Relaxed structures: P4/nmm SrHCl(001) on Pm-3m SrTiO3(100)

1 cell of SrHCl(001) on 1 of SrTiO3(100), with [010] along [010]; the film is strained by −4.5% and −4.5% in the plane and +5.3% along its normal. The learned potential PET-MAD placed the film on the substrate, for up to three pairs of terminations. DFT then relaxed up to 6 Å on each side of the interface, with the rest of the substrate held and the rest of the film rigid, and the same atoms of each slab alone.

The interface (6 Cl, 6 H, 15 O, 11 Sr and 5 Ti atoms), relaxed in r2SCAN+rVV10:
43
Lattice="3.902 0 0 0 3.902 0 0 0 53.76" pbc="T T F"
O 1.948 1.948 6.961
Sr 0.004 0.002 7.17
O 3.901 1.949 8.907
Ti 1.952 1.952 8.862
O 1.95 3.9 8.906
Sr 0.002 0.001 10.915
O 1.95 1.949 10.873
O 1.951 0 12.808
O 0 1.951 12.808
Ti 1.951 1.951 12.808
Sr 0 0 14.759
O 1.951 1.951 14.759
O 1.951 0 16.71
O 0 1.951 16.71
Ti 1.951 1.951 16.71
Sr 0 0 18.661
O 1.951 1.951 18.661
O 1.964 0.01 20.602
Ti 1.921 1.928 20.592
O 0.013 1.962 20.602
O 1.971 1.969 22.554
Sr 3.871 3.875 22.638
Ti 1.884 1.887 24.413
O 1.98 0.038 24.475
O 0.041 1.978 24.475
Cl 2.009 2.005 27.058
Sr 0.058 0.054 28.047
H 2.009 0.052 29.518
H 0.058 2.003 29.518
Sr 2.01 2.003 30.981
Cl 0.059 0.051 32.09
Cl 2.009 2.002 34.215
Sr 0.058 0.051 35.338
H 2.01 0.05 36.809
H 0.057 2.003 36.811
Sr 2.009 2.002 38.282
Cl 0.059 0.051 39.403
Cl 2.009 2.002 41.528
Sr 0.055 0.052 42.665
H 2.008 0.051 44.128
H 0.057 2.004 44.13
Sr 2.01 2.005 45.591
Cl 0.058 0.056 46.806

The strained slab of P4/nmm SrHCl(001) alone (6 Cl, 6 H and 6 Sr atoms), relaxed in r2SCAN+rVV10:
18
Lattice="3.902 0 0 0 3.902 0 0 0 33.6" pbc="T T F"
Cl 2.013 2.005 6.802
Sr 0.062 0.053 8.016
H 2.011 0.051 9.479
H 0.061 2.002 9.48
Sr 2.013 2.003 10.945
Cl 0.061 0.05 12.081
Cl 2.011 2.001 14.207
Sr 0.06 0.05 15.329
H 2.013 0.049 16.801
H 0.059 2.002 16.803
Sr 2.011 2.001 18.274
Cl 0.061 0.05 19.395
Cl 2.011 2.001 21.52
Sr 0.057 0.051 22.657
H 2.01 0.05 24.119
H 0.059 2.003 24.121
Sr 2.012 2.004 25.582
Cl 0.06 0.055 26.798

The interface (6 Cl, 6 H, 15 O, 11 Sr and 5 Ti atoms), relaxed in r2SCAN+rVV10:
43
Lattice="3.902 0 0 0 3.902 0 0 0 53.76" pbc="T T F"
O 1.989 0.034 6.802
O 0.046 1.979 6.808
Ti 1.89 1.905 6.896
Sr 3.867 3.886 8.636
O 1.97 1.957 8.736
O 1.979 0.001 10.687
Ti 1.908 1.948 10.704
O 0.022 1.952 10.686
Sr 0 0 12.626
O 1.951 1.951 12.626
O 1.951 0 14.577
O 0 1.951 14.577
Ti 1.951 1.951 14.577
Sr 0 0 16.528
O 1.951 1.951 16.528
O 1.951 0 18.479
O 0 1.951 18.479
Ti 1.951 1.951 18.479
O 1.95 1.952 20.424
Sr 0.001 3.901 20.379
O 1.951 0.002 22.377
Ti 1.954 1.95 22.427
O 3.901 1.953 22.377
Sr 0.003 3.901 24.102
O 1.948 1.953 24.348
Cl 3.889 0.007 27.055
Sr 1.938 1.958 28.092
H 1.937 0.007 29.565
H 3.889 1.958 29.565
Sr 3.888 0.007 31.033
Cl 1.936 1.958 32.151
Cl 3.887 0.007 34.276
Sr 1.936 1.958 35.398
H 1.935 0.008 36.872
H 3.888 1.957 36.87
Sr 3.887 0.007 38.343
Cl 1.936 1.958 39.464
Cl 3.887 0.007 41.589
Sr 1.933 1.959 42.726
H 1.935 0.009 44.19
H 3.886 1.958 44.188
Sr 3.888 0.01 45.652
Cl 1.936 1.963 46.867
